Relaxed structures from a DFT study of interstitial B at the coincidence interface of Al3Sc(111) with N-terminated TiN(111)

They can include metastable forms and reference structures, such as a clean host or a free molecule. Learned potentials proposed many of the starting structures, and made any amorphous part.

A periodic cell (Al54BN48Sc18Ti36), relaxed in r2SCAN with the first 36 atoms held:
157
Lattice="8.6688 5.0049 0 -8.6688 5.0049 0 2.8896 -1.6683 21.8474" pbc="T T T"
Ti 1.438 -0.829 17.757
Ti -2.889 1.67 17.79
Ti -0.014 1.67 17.79
Ti 2.89 1.67 17.79
Ti 5.765 1.67 17.79
Ti -4.341 4.185 17.79
Ti -1.451 4.177 17.757
Ti 1.438 4.185 17.79
Ti 4.328 4.176 17.757
Ti 7.218 4.185 17.79
Ti 0.001 6.675 17.79
Ti 2.876 6.675 17.79
N 0.024 -0.012 19.089
N 2.853 -0.012 19.089
N -1.451 2.543 19.089
N 4.328 2.543 19.089
N -2.866 4.993 19.089
N -0.037 4.993 19.089
N 2.913 4.993 19.089
N 5.742 4.993 19.089
N 1.438 7.548 19.089
N -4.341 2.508 19.23
N 1.438 2.508 19.23
N 7.218 2.508 19.23
Al 1.438 0.788 20.223
Al -5.83 3.368 20.223
Al -2.852 3.368 20.223
Al -0.051 3.368 20.223
Al 2.928 3.368 20.223
Al 5.728 3.368 20.223
Al 8.707 3.368 20.223
Al -1.451 5.793 20.223
Al 4.328 5.793 20.223
Sc -1.451 0.84 20.412
Sc 4.328 0.84 20.412
Sc 1.438 5.845 20.412
Al 1.437 0.789 0.822
Al -2.87 3.304 0.824
Al -0.02 3.308 0.834
Al 2.894 3.308 0.835
Al 5.745 3.304 0.823
Sc -4.344 5.797 0.815
Al -1.451 5.8 0.835
Sc 1.437 5.793 0.819
Al 4.326 5.799 0.835
Sc 7.217 5.797 0.815
Al 0.009 8.306 0.821
Al 2.864 8.306 0.82
Sc 1.437 9.089 3.139
Al 0.001 1.608 3.189
Al 2.873 1.607 3.189
Al -4.326 4.072 3.151
Sc -1.452 4.105 3.19
Al 1.437 4.087 3.22
Sc 4.325 4.104 3.189
Al 7.199 4.07 3.152
Al -2.922 6.59 3.207
Al 0.006 6.588 3.207
Al 2.869 6.588 3.205
Al 5.796 6.59 3.207
Al -5.656 4.924 5.382
Al 8.527 4.925 5.382
Al -1.439 2.433 5.575
Al 4.313 2.432 5.576
Al -2.894 4.915 5.56
Al 0.015 4.918 5.562
Al 2.858 4.919 5.561
Al 5.768 4.914 5.561
Sc -1.473 7.402 5.563
Al 1.438 7.447 5.567
Sc 4.348 7.402 5.563
Sc 1.437 2.362 5.667
Al 1.436 0.073 7.38
Al -2.872 3.242 7.949
Al 5.747 3.242 7.95
Sc -4.461 5.733 7.92
Sc 7.333 5.733 7.92
Al -1.508 5.762 7.915
Al 4.383 5.762 7.915
Al 0.043 3.277 8.042
Al 2.835 3.279 8.04
Sc 1.438 5.756 7.95
Al -0.133 8.115 7.989
Al 3.006 8.117 7.988
B 1.443 1.583 8.75
Sc -7.231 4.271 10.084
Sc -1.459 4.2 10.245
Sc 4.336 4.2 10.245
Al -2.832 1.666 10.384
Al 0.003 1.697 10.434
Al 2.875 1.696 10.437
Al -4.357 4.24 10.409
Al 1.438 4.245 10.434
Al 7.234 4.241 10.409
Al -2.959 6.671 10.383
Al 0.045 6.687 10.415
Al 2.832 6.688 10.414
N -4.335 2.526 11.396
N 7.212 2.526 11.396
N -0.025 0.053 11.528
N 2.903 0.053 11.527
N -1.443 2.489 11.53
N 4.321 2.489 11.53
N 1.438 2.572 11.516
N -2.939 5.053 11.53
N 5.816 5.053 11.529
N 1.438 7.519 11.514
N 0.02 5.063 11.55
N 2.856 5.063 11.55
Ti 1.437 0.843 12.839
Ti -5.801 3.373 12.819
Ti -2.892 3.362 12.832
Ti 5.771 3.362 12.833
Ti 8.678 3.373 12.818
Ti -1.457 5.861 12.836
Ti 4.333 5.86 12.836
Ti -1.452 0.866 12.866
Ti 4.328 0.866 12.866
Ti -0.018 3.376 12.854
Ti 2.895 3.376 12.853
Ti 1.438 5.86 12.873
N 1.438 -0.815 14.054
N -2.901 1.695 14.073
N -0.001 1.693 14.074
N 2.877 1.692 14.075
N 5.777 1.695 14.073
N -4.346 4.185 14.065
N -1.458 4.196 14.061
N 1.438 4.19 14.081
N 4.333 4.196 14.061
N 7.222 4.185 14.065
N -0.013 6.702 14.065
N 2.889 6.703 14.065
Ti -0.006 0.015 15.315
Ti 2.881 0.015 15.315
Ti -4.34 2.519 15.312
Ti -1.453 2.52 15.319
Ti 1.438 2.524 15.314
Ti 4.331 2.52 15.318
Ti 7.216 2.52 15.312
Ti -2.897 5.021 15.309
Ti -0.009 5.026 15.321
Ti 2.885 5.027 15.321
Ti 5.773 5.022 15.308
Ti 1.438 7.529 15.309
N -1.45 0.845 16.571
N 4.327 0.845 16.57
N 1.439 0.854 16.556
N -5.779 3.344 16.555
N -2.903 3.347 16.557
N -0.001 3.346 16.559
N 2.879 3.346 16.559
N 5.78 3.347 16.557
N 8.656 3.344 16.556
N -1.454 5.859 16.557
N 1.439 5.854 16.571
N 4.331 5.859 16.557

A periodic cell (Al54BN48Sc18Ti36), relaxed in r2SCAN with the first 36 atoms held:
157
Lattice="8.6688 5.0049 0 -8.6688 5.0049 0 2.8896 -1.6683 21.8474" pbc="T T T"
Ti 1.438 -0.829 17.757
Ti -2.889 1.67 17.79
Ti -0.014 1.67 17.79
Ti 2.89 1.67 17.79
Ti 5.765 1.67 17.79
Ti -4.341 4.185 17.79
Ti -1.451 4.177 17.757
Ti 1.438 4.185 17.79
Ti 4.328 4.176 17.757
Ti 7.218 4.185 17.79
Ti 0.001 6.675 17.79
Ti 2.876 6.675 17.79
N 0.024 -0.012 19.089
N 2.853 -0.012 19.089
N -1.451 2.543 19.089
N 4.328 2.543 19.089
N -2.866 4.993 19.089
N -0.037 4.993 19.089
N 2.913 4.993 19.089
N 5.742 4.993 19.089
N 1.438 7.548 19.089
N -4.341 2.508 19.23
N 1.438 2.508 19.23
N 7.218 2.508 19.23
Al 1.438 0.788 20.223
Al -5.83 3.368 20.223
Al -2.852 3.368 20.223
Al -0.051 3.368 20.223
Al 2.928 3.368 20.223
Al 5.728 3.368 20.223
Al 8.707 3.368 20.223
Al -1.451 5.793 20.223
Al 4.328 5.793 20.223
Sc -1.451 0.84 20.412
Sc 4.328 0.84 20.412
Sc 1.438 5.845 20.412
Al 1.436 0.807 0.823
Al -2.885 3.327 0.83
Al -0.017 3.326 0.828
Al 2.893 3.327 0.827
Al 5.762 3.327 0.825
Sc -4.341 5.823 0.808
Al -1.449 5.811 0.822
Sc 1.441 5.821 0.815
Al 4.328 5.814 0.823
Sc 7.215 5.821 0.814
Al 0.004 8.331 0.83
Al 2.872 8.332 0.829
Al -0.017 1.632 3.187
Al 2.881 1.633 3.175
Al -4.341 4.138 3.176
Sc -1.437 4.137 3.166
Al 1.444 4.145 3.193
Sc 4.328 4.144 3.16
Al 7.212 4.146 3.194
Al -2.892 6.639 3.174
Al 0.005 6.637 3.189
Al 2.879 6.643 3.192
Al 5.778 6.642 3.193
Sc 1.425 9.143 3.166
Al -1.444 2.442 5.539
Al 4.329 2.436 5.481
Al -5.818 4.944 5.486
Al -2.861 4.943 5.484
Al 0.018 4.959 5.548
Al 2.899 4.961 5.544
Al 5.757 4.959 5.544
Al 8.639 4.958 5.547
Al 1.433 7.449 5.54
Sc 1.437 2.451 5.553
Sc -1.45 7.456 5.553
Sc 4.329 7.483 5.572
Sc -4.335 5.612 7.769
Al 1.424 0.786 7.908
Al -2.866 3.249 7.913
Al 0.022 3.281 7.948
Al 2.87 3.288 7.875
Al 5.784 3.286 7.875
Al -1.433 5.792 7.909
Sc 1.453 5.788 7.943
Al 4.329 5.829 7.906
Sc 7.206 5.785 7.942
Al -0.034 8.285 7.946
Al 2.857 8.258 7.915
B 4.325 2.374 9.056
Sc -7.225 4.182 10.191
Sc -1.46 4.182 10.191
Sc 4.326 4.26 10.258
Al -2.828 1.65 10.402
Al -0.022 1.665 10.377
Al 2.918 1.683 10.443
Al -4.342 4.158 10.402
Al 1.411 4.261 10.415
Al 7.242 4.26 10.415
Al -2.932 6.687 10.439
Al 0.009 6.67 10.379
Al 2.813 6.656 10.401
N 1.45 2.538 11.385
N 7.205 2.538 11.384
N 4.327 7.497 11.392
N -0.022 0.042 11.531
N 2.936 0.045 11.489
N -1.444 2.481 11.528
N 0.008 5.048 11.531
N -2.95 5.05 11.49
N 1.429 7.486 11.528
N 2.834 5.046 11.563
N 5.82 5.046 11.561
N 4.327 2.506 11.672
Ti 1.443 0.838 12.834
Ti -5.798 3.358 12.825
Ti -2.884 3.358 12.824
Ti -0.016 3.357 12.832
Ti 8.671 3.357 12.833
Ti -1.458 5.843 12.833
Ti 4.328 0.834 12.871
Ti -1.441 0.859 12.871
Ti 2.891 3.362 12.853
Ti 5.763 3.36 12.854
Ti 1.426 5.864 12.872
Ti 4.327 5.86 12.854
N 1.439 -0.821 14.054
N -2.897 1.688 14.072
N 0.005 1.689 14.07
N 2.876 1.683 14.076
N 5.779 1.684 14.077
N -4.342 4.172 14.07
N -1.454 4.184 14.054
N 1.433 4.181 14.074
N 4.327 4.191 14.069
N 7.221 4.181 14.073
N -0.02 6.694 14.07
N 2.883 6.693 14.072
Ti -0.004 0.013 15.308
Ti 2.883 0.01 15.318
Ti -4.341 2.517 15.311
Ti -1.452 2.515 15.31
Ti 1.432 2.515 15.321
Ti 4.328 2.513 15.315
Ti 7.223 2.515 15.322
Ti -2.897 5.016 15.317
Ti -0.01 5.018 15.309
Ti 2.879 5.019 15.323
Ti 5.776 5.018 15.323
Ti 1.439 7.521 15.31
N -1.448 0.845 16.571
N 4.328 0.842 16.572
N 1.44 0.851 16.558
N -5.78 3.341 16.556
N -2.902 3.341 16.556
N -0.003 3.344 16.557
N 2.877 3.342 16.559
N 5.779 3.342 16.559
N 8.659 3.344 16.556
N 1.435 5.85 16.571
N -1.452 5.855 16.557
N 4.328 5.856 16.557

A periodic cell (Al54BN48Sc18Ti36), relaxed in r2SCAN with the first 36 atoms held:
157
Lattice="8.6688 5.0049 0 -8.6688 5.0049 0 2.8896 -1.6683 21.8474" pbc="T T T"
Ti 1.438 -0.829 17.757
Ti -2.889 1.67 17.79
Ti -0.014 1.67 17.79
Ti 2.89 1.67 17.79
Ti 5.765 1.67 17.79
Ti -4.341 4.185 17.79
Ti -1.451 4.177 17.757
Ti 1.438 4.185 17.79
Ti 4.328 4.176 17.757
Ti 7.218 4.185 17.79
Ti 0.001 6.675 17.79
Ti 2.876 6.675 17.79
N 0.024 -0.012 19.089
N 2.853 -0.012 19.089
N -1.451 2.543 19.089
N 4.328 2.543 19.089
N -2.866 4.993 19.089
N -0.037 4.993 19.089
N 2.913 4.993 19.089
N 5.742 4.993 19.089
N 1.438 7.548 19.089
N -4.341 2.508 19.23
N 1.438 2.508 19.23
N 7.218 2.508 19.23
Al 1.438 0.788 20.223
Al -5.83 3.368 20.223
Al -2.852 3.368 20.223
Al -0.051 3.368 20.223
Al 2.928 3.368 20.223
Al 5.728 3.368 20.223
Al 8.707 3.368 20.223
Al -1.451 5.793 20.223
Al 4.328 5.793 20.223
Sc -1.451 0.84 20.412
Sc 4.328 0.84 20.412
Sc 1.438 5.845 20.412
Al 1.44 0.787 0.821
Al -2.882 3.306 0.82
Al -0.022 3.306 0.817
Al 2.9 3.307 0.83
Al 5.763 3.306 0.838
Sc -4.335 5.8 0.822
Al -1.452 5.803 0.823
Sc 1.431 5.8 0.821
Al 4.327 5.793 0.823
Sc 7.217 5.797 0.812
Al 0.001 8.31 0.84
Al 2.866 8.311 0.83
Sc -1.451 4.091 3.134
Al -0.006 1.596 3.175
Al 2.901 1.605 3.193
Al -4.338 4.11 3.183
Al 1.435 4.111 3.183
Sc 4.315 4.116 3.179
Al 7.218 4.095 3.213
Al -2.882 6.612 3.218
Al -0.02 6.612 3.219
Al 2.867 6.611 3.192
Al 5.773 6.601 3.175
Sc 1.452 9.12 3.177
Al -1.449 2.402 5.506
Sc 1.459 2.425 5.54
Al 4.332 2.43 5.533
Al -2.857 4.87 5.524
Al -0.045 4.87 5.524
Al 5.782 4.958 5.514
Al 8.656 4.958 5.515
Al 1.436 7.436 5.534
Sc 4.311 7.43 5.54
Al -5.76 4.944 5.568
Al 2.858 4.945 5.568
Sc -1.451 7.391 5.698
B -1.449 4.956 7.298
Al -2.85 3.253 7.835
Al -0.05 3.252 7.834
Al 5.579 3.488 7.827
Al 0.19 8.494 7.826
Al 1.508 0.861 7.924
Al -5.739 3.326 7.947
Al 2.837 3.326 7.945
Sc -4.179 5.815 7.927
Sc 1.279 5.813 7.927
Sc 7.218 5.795 7.925
Al 4.259 5.867 7.926
Al -1.45 6.646 8.439
Sc -1.451 4.297 10.055
Sc -7.219 4.215 10.224
Sc 4.316 4.216 10.224
Al -2.843 1.694 10.386
Al -0.059 1.694 10.385
Al 2.926 1.681 10.381
Al -4.326 4.244 10.393
Al 1.424 4.244 10.394
Al 7.217 4.255 10.417
Al 2.841 6.686 10.379
Al -2.945 6.672 10.516
Al 0.042 6.67 10.517
N -4.337 2.533 11.388
N 1.436 2.533 11.388
N -0.036 0.053 11.534
N 2.923 0.052 11.52
N -1.451 2.521 11.492
N 4.323 2.501 11.532
N 7.218 2.565 11.496
N 2.843 5.057 11.522
N 5.801 5.059 11.534
N 1.444 7.505 11.532
N -2.92 5.043 11.56
N 0.018 5.043 11.559
Ti 1.437 0.853 12.829
Ti -5.784 3.368 12.832
Ti -2.879 3.366 12.814
Ti -0.024 3.365 12.815
Ti 2.883 3.368 12.832
Ti 4.328 5.86 12.829
Ti -1.452 0.857 12.857
Ti 4.309 0.857 12.877
Ti 5.767 3.38 12.858
Ti 8.668 3.38 12.856
Ti -1.452 5.842 12.855
Ti 1.456 5.862 12.878
N 1.445 -0.809 14.058
N -2.9 1.695 14.063
N -0.003 1.695 14.063
N 2.875 1.695 14.072
N 5.776 1.694 14.074
N -4.336 4.184 14.067
N -1.451 4.186 14.055
N 1.432 4.184 14.068
N 4.32 4.196 14.058
N 7.217 4.191 14.078
N -0.01 6.698 14.075
N 2.891 6.7 14.072
Ti -0.006 0.021 15.314
Ti 2.882 0.017 15.313
Ti -4.345 2.519 15.309
Ti -1.452 2.523 15.309
Ti 1.442 2.519 15.308
Ti 4.327 2.52 15.317
Ti 7.218 2.524 15.321
Ti -2.897 5.02 15.314
Ti -0.006 5.021 15.314
Ti 2.885 5.022 15.314
Ti 5.772 5.026 15.315
Ti 1.44 7.526 15.316
N -1.451 0.848 16.57
N 4.328 0.846 16.571
N 1.439 0.855 16.556
N -5.779 3.346 16.557
N -2.902 3.343 16.556
N 0.001 3.344 16.555
N 2.876 3.346 16.557
N 5.777 3.347 16.558
N 8.658 3.347 16.558
N -1.451 5.858 16.556
N 1.438 5.851 16.57
N 4.328 5.859 16.557

A slab (Al54BN48Sc18Ti36), relaxed in r2SCAN with the first 36 atoms held:
157
Lattice="8.6688 5.0049 0 -8.6688 5.0049 0 0 0 33.49" pbc="T T F"
Ti -2.889 1.67 12.505
Ti -0.014 1.67 12.505
Ti 2.89 1.67 12.505
Ti -7.231 4.176 12.472
Ti -4.341 4.185 12.505
Ti -1.452 4.176 12.472
Ti 1.438 4.185 12.505
Ti 4.328 4.176 12.472
Ti 7.217 4.185 12.505
Ti -2.904 6.675 12.505
Ti 0.001 6.675 12.505
Ti 2.876 6.675 12.505
N -1.452 2.543 13.804
N 4.328 2.543 13.804
N -8.645 4.993 13.804
N -5.816 4.993 13.804
N -2.866 4.993 13.804
N -0.037 4.993 13.804
N 2.913 4.993 13.804
N 5.742 4.993 13.804
N 1.438 7.548 13.804
N -4.341 2.508 13.945
N 1.438 2.508 13.945
N -1.451 7.513 13.945
Al -5.83 3.368 14.939
Al -2.852 3.368 14.939
Al -0.051 3.368 14.939
Al 2.928 3.368 14.939
Al 5.728 3.368 14.939
Al -7.231 5.793 14.939
Al -1.451 5.793 14.939
Al 4.328 5.793 14.939
Al 0.038 8.373 14.939
Sc -1.452 0.84 15.127
Sc -4.341 5.845 15.127
Sc 1.438 5.845 15.127
B -1.451 4.176 6.118
N -1.451 2.732 6.435
N -2.702 4.899 6.435
N -0.201 4.899 6.436
N -0.014 0.039 6.487
N -5.753 5 6.487
N 2.851 5 6.486
N 5.78 5.044 6.487
N -4.315 7.49 6.487
N 1.413 7.49 6.487
N -4.331 2.514 6.561
N 1.427 2.514 6.561
N -1.452 7.501 6.561
Ti -1.451 0.9 7.256
Ti -4.289 5.815 7.257
Ti 1.386 5.814 7.257
Ti 2.919 3.32 7.359
Ti 5.774 3.384 7.36
Ti -7.193 5.825 7.359
Ti 4.291 5.825 7.359
Ti 2.847 8.325 7.36
Ti -0.008 8.389 7.36
Ti -3.007 3.278 7.579
Ti 0.104 3.278 7.58
Ti -1.451 5.972 7.579
N -2.889 1.676 8.837
N -0.014 1.676 8.837
N -7.231 4.176 8.823
N -4.335 4.181 8.837
N 1.433 4.181 8.837
N 4.328 4.176 8.822
N 7.217 4.207 8.827
N -5.76 6.664 8.826
N -2.897 6.672 8.837
N -0.006 6.672 8.837
N 2.857 6.664 8.827
N -1.452 4.176 8.94
Ti -0.008 0.022 10.036
Ti -5.771 5.003 10.036
Ti 2.868 5.003 10.036
Ti 5.775 5.026 10.035
Ti -4.328 7.502 10.035
Ti 1.425 7.502 10.036
Ti -1.452 2.508 10.093
Ti 1.467 2.491 10.079
Ti -2.895 5.01 10.093
Ti -0.007 5.009 10.094
Ti -1.451 7.545 10.08
Ti 4.3 7.496 10.079
N 1.442 0.837 11.281
N -2.912 3.333 11.291
N 0.009 3.333 11.291
N 2.887 3.34 11.281
N 5.772 3.347 11.28
N -4.347 5.847 11.296
N 1.444 5.848 11.296
N 4.324 5.842 11.281
N 7.217 5.838 11.297
N -1.451 5.862 11.291
N 2.879 8.345 11.281
N -0.006 8.351 11.281
Al -2.906 1.682 17.403
Al 0.004 1.682 17.4
Al 2.875 1.681 17.404
Sc -7.23 4.177 17.384
Al -4.341 4.164 17.4
Sc -1.451 4.177 17.385
Al 1.438 4.164 17.399
Sc 4.328 4.177 17.384
Al -2.886 6.686 17.401
Al -0.016 6.686 17.403
Al 2.892 6.686 17.402
Al -1.452 9.17 17.401
Sc -4.342 2.51 19.748
Sc 1.438 2.51 19.748
Sc -1.452 7.516 19.748
Al -0.005 0.007 19.773
Al -1.452 2.514 19.775
Al 4.327 2.514 19.775
Al -5.789 5.011 19.775
Al -2.895 5.011 19.774
Al -0.01 5.011 19.774
Al 2.884 5.011 19.773
Al 5.769 5.011 19.775
Al 1.438 7.519 19.775
Sc -1.454 0.845 22.136
Al 1.436 0.842 22.135
Al -5.789 3.348 22.132
Al -2.896 3.348 22.132
Al -0.01 3.348 22.132
Al 2.883 3.348 22.132
Al 5.769 3.348 22.132
Sc -4.343 5.85 22.137
Al -1.454 5.847 22.135
Sc 1.436 5.85 22.136
Al 4.325 5.847 22.135
Al -0.006 8.353 22.132
Al -2.877 1.668 24.537
Al -0.036 1.667 24.537
Sc -7.236 4.184 24.475
Al -4.346 4.214 24.532
Sc -1.457 4.184 24.476
Al 1.433 4.214 24.532
Sc 4.322 4.184 24.475
Al 7.212 4.214 24.532
Al -5.766 6.672 24.537
Al -2.926 6.672 24.537
Al 0.013 6.673 24.537
Al 2.853 6.672 24.537
Sc -4.349 2.524 26.819
Sc 1.43 2.524 26.819
Sc -1.459 7.529 26.818
Al -0.04 0.036 26.984
Al -1.459 2.493 26.991
Al -5.769 5.041 26.99
Al -2.93 5.041 26.984
Al 0.011 5.041 26.991
Al 2.85 5.041 26.984
Al 5.79 5.041 26.99
Al -4.348 7.498 26.991
Al 1.431 7.498 26.991

A slab (Al54BN48Sc18Ti36), relaxed in r2SCAN with the first 36 atoms held:
157
Lattice="8.6688 5.0049 0 -8.6688 5.0049 0 0 0 33.49" pbc="T T F"
Ti -2.889 1.67 12.505
Ti -0.014 1.67 12.505
Ti 2.89 1.67 12.505
Ti -7.231 4.176 12.472
Ti -4.341 4.185 12.505
Ti -1.452 4.176 12.472
Ti 1.438 4.185 12.505
Ti 4.328 4.176 12.472
Ti 7.217 4.185 12.505
Ti -2.904 6.675 12.505
Ti 0.001 6.675 12.505
Ti 2.876 6.675 12.505
N -1.452 2.543 13.804
N 4.328 2.543 13.804
N -8.645 4.993 13.804
N -5.816 4.993 13.804
N -2.866 4.993 13.804
N -0.037 4.993 13.804
N 2.913 4.993 13.804
N 5.742 4.993 13.804
N 1.438 7.548 13.804
N -4.341 2.508 13.945
N 1.438 2.508 13.945
N -1.451 7.513 13.945
Al -5.83 3.368 14.939
Al -2.852 3.368 14.939
Al -0.051 3.368 14.939
Al 2.928 3.368 14.939
Al 5.728 3.368 14.939
Al -7.231 5.793 14.939
Al -1.451 5.793 14.939
Al 4.328 5.793 14.939
Al 0.038 8.373 14.939
Sc -1.452 0.84 15.127
Sc -4.341 5.845 15.127
Sc 1.438 5.845 15.127
N -0.006 0.004 6.502
N -4.341 2.507 6.503
N -1.451 2.507 6.502
N 1.439 2.507 6.503
N 4.328 2.507 6.502
N -5.786 5.009 6.502
N -2.896 5.009 6.502
N -0.006 5.009 6.502
N 2.884 5.009 6.502
N 5.773 5.009 6.502
N -1.451 7.512 6.503
N 1.439 7.512 6.502
Ti -1.451 0.839 7.33
Ti 1.439 0.838 7.331
Ti -5.786 3.341 7.331
Ti -2.895 3.341 7.331
Ti -0.006 3.341 7.331
Ti 2.884 3.341 7.331
Ti 5.773 3.341 7.331
Ti -4.341 5.844 7.33
Ti -1.451 5.843 7.331
Ti 1.439 5.843 7.33
Ti 4.328 5.843 7.332
Ti -0.006 8.346 7.331
N -2.896 1.673 8.868
N -0.007 1.673 8.868
N 2.884 1.673 8.868
N -7.23 4.176 8.866
N -4.341 4.176 8.868
N -1.451 4.176 8.866
N 1.439 4.176 8.868
N 4.328 4.176 8.866
N 7.218 4.176 8.868
N -2.896 6.678 8.868
N -0.006 6.678 8.868
N 2.883 6.678 8.868
Ti -0.008 0.007 10.025
Ti -4.341 2.508 10.033
Ti -1.451 2.506 10.025
Ti 1.439 2.508 10.033
Ti 4.328 2.506 10.025
Ti -5.783 5.011 10.025
Ti -2.897 5.012 10.024
Ti -0.004 5.011 10.025
Ti 2.882 5.012 10.025
Ti 5.775 5.011 10.025
Ti -1.451 7.513 10.033
Ti 1.438 7.511 10.025
N -1.451 0.84 11.29
N 1.438 0.844 11.277
N -5.782 3.34 11.276
N -2.9 3.34 11.276
N -0.003 3.34 11.276
N 2.879 3.34 11.277
N 5.777 3.34 11.276
N -4.341 5.845 11.29
N -1.451 5.849 11.277
N 1.438 5.845 11.29
N 4.328 5.849 11.277
N -0.01 8.345 11.277
Al -2.906 1.682 17.402
Al 0.003 1.681 17.4
Al 2.876 1.681 17.404
Sc -7.232 4.177 17.384
Al -4.342 4.166 17.399
Sc -1.451 4.178 17.384
Al 1.439 4.166 17.399
Sc 4.33 4.177 17.384
Al 7.217 4.167 17.401
Al -2.887 6.686 17.4
Al -0.015 6.686 17.402
Al 2.89 6.686 17.402
Sc 1.446 2.509 19.747
Sc 4.318 7.514 19.747
Al -0.002 0.009 19.776
Al -1.452 2.511 19.766
Al 4.332 2.514 19.78
Al -5.792 5.011 19.777
Al -2.902 5.015 19.766
Al -0.003 5.015 19.767
Al 2.887 5.011 19.776
Al 5.766 5.014 19.777
Sc -1.452 7.52 19.752
Al 1.433 7.519 19.78
Al 1.443 0.838 22.137
Sc -1.454 0.861 22.143
Al -2.917 3.339 22.092
Al 0.01 3.339 22.091
Al 2.903 3.347 22.139
Al 5.789 3.355 22.15
Al 4.319 5.843 22.138
Al -1.453 5.851 22.108
Al -0.027 8.36 22.15
Al 2.86 8.352 22.138
Sc -4.331 5.845 22.156
Sc 1.423 5.845 22.156
Sc -1.455 4.107 24.376
Al -0.02 1.661 24.547
Sc -7.244 4.196 24.491
Al -4.371 4.182 24.512
Al 1.461 4.183 24.513
Sc 4.334 4.196 24.49
Al 5.778 6.666 24.547
Al 7.214 4.246 24.563
Al -5.73 6.666 24.578
Al -2.905 6.716 24.573
Al -0.003 6.716 24.574
Al 2.822 6.667 24.575
B -1.455 5.85 25.855
Sc -4.35 2.547 26.828
Sc 1.436 2.547 26.829
Al -0.026 0.125 27.008
Al -1.457 2.535 27.041
Al -2.977 4.963 26.982
Al 0.062 4.964 26.99
Al -5.759 5.077 27.001
Al 2.843 5.079 26.991
Al 5.78 5.13 27.014
Sc -1.456 7.705 27.04
Al 4.28 2.59 27.078
Al 1.478 7.596 27.08

A slab (Al54BN48Sc18Ti36), relaxed in r2SCAN with the first 36 atoms held:
157
Lattice="8.6688 5.0049 0 -8.6688 5.0049 0 0 0 33.49" pbc="T T F"
Ti -2.889 1.67 12.505
Ti -0.014 1.67 12.505
Ti 2.89 1.67 12.505
Ti -7.231 4.176 12.472
Ti -4.341 4.185 12.505
Ti -1.452 4.176 12.472
Ti 1.438 4.185 12.505
Ti 4.328 4.176 12.472
Ti 7.217 4.185 12.505
Ti -2.904 6.675 12.505
Ti 0.001 6.675 12.505
Ti 2.876 6.675 12.505
N -1.452 2.543 13.804
N 4.328 2.543 13.804
N -8.645 4.993 13.804
N -5.816 4.993 13.804
N -2.866 4.993 13.804
N -0.037 4.993 13.804
N 2.913 4.993 13.804
N 5.742 4.993 13.804
N 1.438 7.548 13.804
N -4.341 2.508 13.945
N 1.438 2.508 13.945
N -1.451 7.513 13.945
Al -5.83 3.368 14.939
Al -2.852 3.368 14.939
Al -0.051 3.368 14.939
Al 2.928 3.368 14.939
Al 5.728 3.368 14.939
Al -7.231 5.793 14.939
Al -1.451 5.793 14.939
Al 4.328 5.793 14.939
Al 0.038 8.373 14.939
Sc -1.452 0.84 15.127
Sc -4.341 5.845 15.127
Sc 1.438 5.845 15.127
N -0.006 0.004 6.503
N -4.341 2.507 6.503
N -1.451 2.507 6.502
N 1.439 2.507 6.503
N 4.328 2.507 6.502
N -5.786 5.009 6.503
N -2.896 5.009 6.502
N -0.006 5.009 6.502
N 2.884 5.009 6.503
N 5.773 5.009 6.502
N -1.451 7.512 6.503
N 1.439 7.512 6.502
Ti -1.451 0.839 7.33
Ti 1.439 0.839 7.332
Ti -5.786 3.341 7.332
Ti -2.895 3.341 7.332
Ti -0.006 3.341 7.332
Ti 2.884 3.341 7.332
Ti 5.773 3.341 7.332
Ti -4.341 5.844 7.33
Ti -1.451 5.843 7.332
Ti 1.439 5.844 7.33
Ti 4.328 5.843 7.332
Ti -0.006 8.346 7.332
N -2.896 1.673 8.868
N -0.007 1.673 8.868
N 2.884 1.673 8.868
N -7.23 4.176 8.867
N -4.341 4.176 8.868
N -1.451 4.176 8.866
N 1.439 4.176 8.868
N 4.328 4.176 8.867
N 7.218 4.176 8.868
N -2.896 6.678 8.868
N -0.006 6.678 8.868
N 2.883 6.678 8.868
Ti -0.008 0.007 10.025
Ti -4.341 2.508 10.033
Ti -1.451 2.506 10.025
Ti 1.439 2.508 10.033
Ti 4.328 2.506 10.025
Ti -5.783 5.011 10.025
Ti -2.897 5.012 10.024
Ti -0.004 5.011 10.025
Ti 2.882 5.012 10.025
Ti 5.775 5.011 10.025
Ti -1.451 7.513 10.033
Ti 1.438 7.511 10.025
N -1.451 0.84 11.29
N 1.438 0.844 11.277
N -5.782 3.34 11.277
N -2.9 3.34 11.277
N -0.003 3.34 11.276
N 2.879 3.34 11.277
N 5.777 3.34 11.277
N -4.341 5.845 11.29
N -1.451 5.849 11.277
N 1.438 5.845 11.29
N 4.328 5.849 11.277
N -0.01 8.345 11.277
Al -2.906 1.683 17.402
Al 0.004 1.683 17.4
Al 2.874 1.682 17.403
Sc -7.23 4.178 17.38
Al -4.34 4.164 17.399
Sc -1.452 4.178 17.392
Al 1.437 4.165 17.399
Sc 4.327 4.178 17.379
Al -2.885 6.687 17.4
Al -0.017 6.687 17.402
Al 2.892 6.687 17.4
Al -1.452 9.171 17.4
Al -0.008 0.01 19.765
Sc -4.342 2.512 19.75
Al -1.453 2.521 19.785
Sc 1.436 2.511 19.751
Al 4.328 2.51 19.766
Al -5.785 5.013 19.765
Al -2.888 5.007 19.783
Al -0.018 5.006 19.785
Al 2.879 5.012 19.765
Al 5.771 5.016 19.766
Sc -1.452 7.515 19.751
Al 1.436 7.514 19.766
Al 1.432 0.848 22.124
Al 5.771 3.342 22.123
Al -5.784 3.351 22.123
Al 2.878 3.351 22.122
Sc 7.215 5.841 22.134
Sc -4.351 5.855 22.132
Sc 1.443 5.855 22.133
Al 4.329 5.853 22.125
Al -0.009 8.348 22.123
Al -2.88 3.359 22.152
Al -0.027 3.358 22.152
Al -1.454 5.829 22.154
Sc -7.235 4.186 24.427
Sc 4.325 4.185 24.427
Al -0.026 1.654 24.519
Al 2.882 1.681 24.547
Al -4.364 4.211 24.516
Al 1.454 4.212 24.517
Al 7.213 4.192 24.547
Al -2.933 6.691 24.52
Al 0.022 6.691 24.52
Al 2.876 6.685 24.547
Al 5.784 6.659 24.52
Sc -1.455 4.184 24.635
Sc -4.252 2.58 26.847
Sc 1.336 2.581 26.847
Sc -1.459 7.418 26.849
Al -1.457 2.136 26.944
Al -3.232 5.215 26.942
Al 0.321 5.219 26.946
Al 4.248 2.575 27.001
Al 5.756 4.933 26.998
Al -5.872 5.06 26.996
Al 2.958 5.06 26.987
Al 1.508 7.583 27.001
Al -0.002 9.941 26.99
B -1.454 4.188 27.28
